Relaxed surfaces of Cu2ZnGeTe2Se2 (C2)

Miller indices refer to the conventional cell with roughly a = 12.7 Å, b = 5.8 Å, c = 5.7 Å, beta = 115.9°. A slab's termination, or an adsorbate's site, needn't be the most stable one. Unless it was free, the lattice is the bulk crystal's, which may come from another functional.

A (101) slab (12 Cu, 6 Ge, 12 Se, 12 Te and 6 Zn atoms), relaxed in r2SCAN+rVV10:
48
Lattice="5.7786 0 0 0 16.2417 0 0 0 24.7233" pbc="T T F"
Se 1.357 3.866 6.886
Te 1.525 11.981 6.873
Te 1.506 16.234 7.128
Se 1.633 7.901 7.192
Cu 0.527 9.85 7.73
Cu 0.256 2.065 7.886
Zn 0.341 13.983 7.875
Ge 0.754 5.823 7.994
Cu 2.52 4.051 8.99
Cu 2.631 12.309 9.135
Te 4.343 10.332 9.224
Ge 2.948 0.028 9.269
Se 4.166 2.146 9.283
Te 4.314 5.92 9.344
Zn 2.85 8.205 9.307
Se 4.19 14.164 9.367
Cu 5.707 14.071 11.233
Zn 5.582 2.042 11.338
Te 1.388 4.187 11.293
Se 1.347 8.089 11.304
Ge 0.09 10.176 11.338
Se 1.427 12.19 11.258
Te 1.39 16.163 11.383
Cu 5.635 6.211 11.514
Cu 2.746 8.007 13.21
Te 4.28 14.296 13.34
Ge 2.979 4.041 13.386
Se 4.236 6.128 13.419
Te 4.278 10.031 13.43
Zn 2.692 12.176 13.386
Cu 2.818 0.146 13.49
Se 4.316 2.027 13.465
Se 1.301 0.054 15.357
Zn 5.739 6.012 15.416
Te 1.424 8.298 15.379
Se 1.276 12.072 15.441
Te 1.454 3.885 15.499
Ge 0.059 14.189 15.454
Cu 5.521 1.909 15.589
Cu 5.41 10.166 15.733
Ge 3.644 8.395 16.729
Zn 3.231 0.235 16.848
Cu 3.145 12.152 16.837
Cu 3.417 4.368 16.993
Se 4.522 6.317 17.531
Te 4.395 14.226 17.596
Se 4.247 10.351 17.838
Te 4.414 2.236 17.85

A (101) slab (18 Cu, 9 Ge, 18 Se, 18 Te and 9 Zn atoms), relaxed in r2SCAN+rVV10 with the first 24 atoms held:
72
Lattice="5.7786 0 0 0 16.2417 0 0 0 30.8636" pbc="T T F"
Cu 2.893 8.007 13.27
Te 4.381 14.314 13.33
Se 4.349 2.014 13.41
Ge 3.043 4.064 13.385
Se 4.349 6.113 13.36
Te 4.381 10.055 13.44
Zn 2.813 12.185 13.385
Cu 2.893 0.121 13.5
Cu 0.003 1.917 15.317
Se 1.46 0.023 15.407
Zn 5.703 6.094 15.432
Te 1.491 8.224 15.376
Ge 0.154 14.215 15.432
Te 1.491 3.965 15.487
Cu 0.003 10.272 15.547
Se 1.46 12.166 15.456
Te 4.381 2.134 17.423
Cu 2.893 12.068 17.364
Zn 2.813 0.004 17.479
Se 4.349 6.076 17.503
Ge 3.043 8.125 17.479
Se 4.349 10.175 17.454
Te 4.381 14.116 17.534
Cu 2.893 4.182 17.593
Se 1.447 3.873 6.887
Te 1.613 11.988 6.871
Te 1.59 16.225 7.129
Se 1.726 7.913 7.208
Cu 0.611 9.86 7.723
Cu 0.349 2.064 7.873
Zn 0.418 13.978 7.88
Ge 0.839 5.834 7.987
Cu 2.618 4.049 8.987
Cu 2.701 12.297 9.145
Te 4.427 10.331 9.212
Ge 3.031 0.025 9.272
Se 4.253 2.143 9.259
Te 4.401 5.929 9.338
Zn 2.925 8.215 9.336
Se 4.263 14.156 9.363
Cu 0.011 14.067 11.213
Zn 5.656 2.034 11.309
Te 1.474 4.17 11.289
Ge 0.155 10.179 11.338
Se 1.504 12.187 11.273
Se 1.46 8.11 11.36
Te 1.464 16.158 11.385
Cu 5.769 6.225 11.47
Cu 5.769 5.964 19.393
Ge 0.155 2.01 19.525
Se 1.46 4.078 19.504
Te 1.464 12.273 19.479
Se 1.504 0.002 19.591
Te 1.474 8.019 19.575
Zn 5.656 10.155 19.554
Cu 0.011 14.364 19.651
Zn 2.925 3.974 21.527
Te 4.401 6.26 21.525
Se 4.263 14.275 21.501
Se 4.253 10.046 21.605
Ge 3.031 12.164 21.592
Te 4.427 1.858 21.651
Cu 2.701 16.134 21.718
Cu 2.618 8.139 21.877
Ge 0.839 6.355 22.877
Cu 0.349 10.125 22.991
Zn 0.418 14.452 22.984
Cu 0.611 2.329 23.141
Se 1.726 4.276 23.656
Te 1.59 12.205 23.734
Te 1.613 0.201 23.993
Se 1.447 8.316 23.977
